Relaxed structures from a DFT study of a single Cu adatom on Co(0001) with Mo in a quarter of its top layer

They can include metastable forms and reference structures, such as a clean host or a free molecule. Learned potentials proposed many of the starting structures, and made any amorphous part.

A clean slab (Co60Mo4, net moment 99.4 μB), relaxed in r2SCAN+rVV10 with the first 32 atoms held:
64
Lattice="9.8556 0 0 4.9278 8.5352 0 0 0 21.5" pbc="T T F"
Co 0 0 2
Co 2.464 0 2
Co 4.928 0 2
Co 7.392 0 2
Co 1.232 2.134 2
Co 3.696 2.134 2
Co 6.16 2.134 2
Co 8.624 2.134 2
Co 2.464 4.268 2
Co 4.928 4.268 2
Co 7.392 4.268 2
Co 9.856 4.268 2
Co 3.696 6.401 2
Co 6.16 6.401 2
Co 8.624 6.401 2
Co 11.088 6.401 2
Co 2.464 1.423 4.003
Co 4.928 1.423 4.003
Co 7.392 1.423 4.003
Co 9.856 1.423 4.003
Co 3.696 3.556 4.003
Co 6.16 3.556 4.003
Co 8.624 3.556 4.003
Co 11.088 3.556 4.003
Co 4.928 5.69 4.003
Co 7.392 5.69 4.003
Co 9.856 5.69 4.003
Co 12.319 5.69 4.003
Co 6.16 7.824 4.003
Co 8.624 7.824 4.003
Co 11.088 7.824 4.003
Co 13.551 7.824 4.003
Co 0 0 6.095
Co 4.928 0 6.095
Co 3.706 2.139 6.064
Co 6.15 2.139 6.064
Co 8.633 2.139 6.064
Co 11.078 2.139 6.064
Co 2.464 4.268 6.095
Co 4.928 4.256 6.064
Co 7.392 4.268 6.095
Co 9.856 4.256 6.064
Co 6.17 6.407 6.064
Co 8.614 6.407 6.064
Co 11.097 6.407 6.064
Co 13.542 6.407 6.064
Co 7.392 8.524 6.064
Co 12.32 8.524 6.064
Co 4.928 1.428 8.031
Co 9.856 1.428 8.031
Co 3.701 3.553 8.031
Co 6.155 3.553 8.031
Co 8.629 3.553 8.031
Co 11.082 3.553 8.031
Co 7.392 5.696 8.031
Co 12.32 5.696 8.031
Co 6.165 7.821 8.031
Co 8.619 7.821 8.031
Co 11.093 7.821 8.031
Co 13.546 7.821 8.031
Mo 2.464 1.423 8.143
Mo 7.392 1.423 8.143
Mo 4.928 5.69 8.143
Mo 9.856 5.69 8.143

A clean slab (Co60Mo4, net moment 94.1 μB), relaxed in RPBE with the first 32 atoms held:
64
Lattice="10.0624 0 0 5.0312 8.7143 0 0 0 21.9511" pbc="T T F"
Co 0 0 2.042
Co 2.516 0 2.042
Co 5.031 0 2.042
Co 7.547 0 2.042
Co 1.258 2.179 2.042
Co 3.773 2.179 2.042
Co 6.289 2.179 2.042
Co 8.805 2.179 2.042
Co 2.516 4.357 2.042
Co 5.031 4.357 2.042
Co 7.547 4.357 2.042
Co 10.062 4.357 2.042
Co 3.773 6.536 2.042
Co 6.289 6.536 2.042
Co 8.805 6.536 2.042
Co 11.32 6.536 2.042
Co 2.516 1.452 4.087
Co 5.031 1.452 4.087
Co 7.547 1.452 4.087
Co 10.062 1.452 4.087
Co 3.773 3.631 4.087
Co 6.289 3.631 4.087
Co 8.805 3.631 4.087
Co 11.32 3.631 4.087
Co 5.031 5.809 4.087
Co 7.547 5.809 4.087
Co 10.062 5.809 4.087
Co 12.578 5.809 4.087
Co 6.289 7.988 4.087
Co 8.805 7.988 4.087
Co 11.32 7.988 4.087
Co 13.836 7.988 4.087
Co 0 0 6.188
Co 5.031 0 6.188
Co 3.782 2.183 6.16
Co 6.281 2.183 6.16
Co 8.813 2.183 6.16
Co 11.312 2.183 6.16
Co 5.031 4.348 6.16
Co 10.062 4.348 6.16
Co 2.516 4.357 6.188
Co 7.547 4.357 6.188
Co 6.297 6.54 6.16
Co 8.796 6.54 6.16
Co 11.328 6.54 6.16
Co 13.828 6.54 6.16
Co 7.547 8.705 6.16
Co 12.578 8.705 6.16
Mo 2.516 1.452 8.215
Co 5.031 1.452 8.164
Mo 7.547 1.452 8.215
Co 10.062 1.452 8.164
Co 3.773 3.631 8.164
Co 6.289 3.631 8.164
Co 8.804 3.631 8.164
Co 11.321 3.631 8.164
Mo 5.031 5.809 8.215
Co 7.547 5.809 8.164
Mo 10.062 5.809 8.215
Co 12.578 5.809 8.164
Co 6.289 7.988 8.164
Co 8.805 7.988 8.164
Co 11.32 7.988 8.164
Co 13.836 7.988 8.164
